Relaxed point defects in Ba3YCu4O8 (P4/mmm)

Each is one defect in a periodic cell, named by the atoms that it adds and removes. Nearby atoms may have rearranged, and its site needn't be the most stable one. Unless it was free, the lattice is the bulk crystal's, which may come from another functional.

One interstitial O atom (Ba9Cu12O25Y3, net moment 0.6 μB), relaxed in r2SCAN with the lattice free:
49
Lattice="7.7844 0 0.0004 0 7.7149 0 0.0007 0 11.9719" pbc="T T T"
O 2.101 1.943 1.787
O 5.692 1.943 1.79
O 1.935 5.769 1.769
O 5.858 5.769 1.765
Ba 0.003 0.046 2.272
Ba 0.004 3.813 2.264
Ba 3.896 7.694 2.333
Ba 3.896 3.866 2.371
Cu 1.964 1.931 4.315
Cu 5.828 1.931 4.315
O 0.003 2.076 4.349
Cu 1.952 5.765 4.32
Cu 5.839 5.765 4.322
O 0.003 5.607 4.377
O 2.107 7.705 4.379
O 5.684 7.705 4.379
O 3.896 5.744 4.545
O 3.896 1.952 4.555
O 1.986 3.847 4.555
O 5.805 3.848 4.556
Y 3.896 3.849 5.983
Y 0.003 3.851 5.983
Ba 0.003 7.707 5.983
Y 3.896 7.705 5.983
O 3.895 1.952 7.41
O 1.986 3.848 7.409
O 5.805 3.847 7.41
O 3.896 5.744 7.42
O 0.004 2.076 7.616
O 0.004 5.607 7.588
Cu 1.952 5.765 7.643
Cu 5.839 5.765 7.646
O 2.107 7.705 7.586
O 5.684 7.705 7.587
Cu 1.963 1.931 7.651
Cu 5.828 1.931 7.65
Ba 3.895 3.866 9.594
Ba 3.895 7.694 9.632
Ba 0.003 0.046 9.693
Ba 0.003 3.813 9.701
O 2.099 1.943 10.175
O 5.69 1.943 10.178
O 1.934 5.769 10.201
O 5.856 5.769 10.196
O 0.004 1.833 11.968
Cu 1.875 1.926 11.968
Cu 5.918 1.926 11.97
Cu 1.953 5.765 11.971
Cu 5.839 5.765 11.967
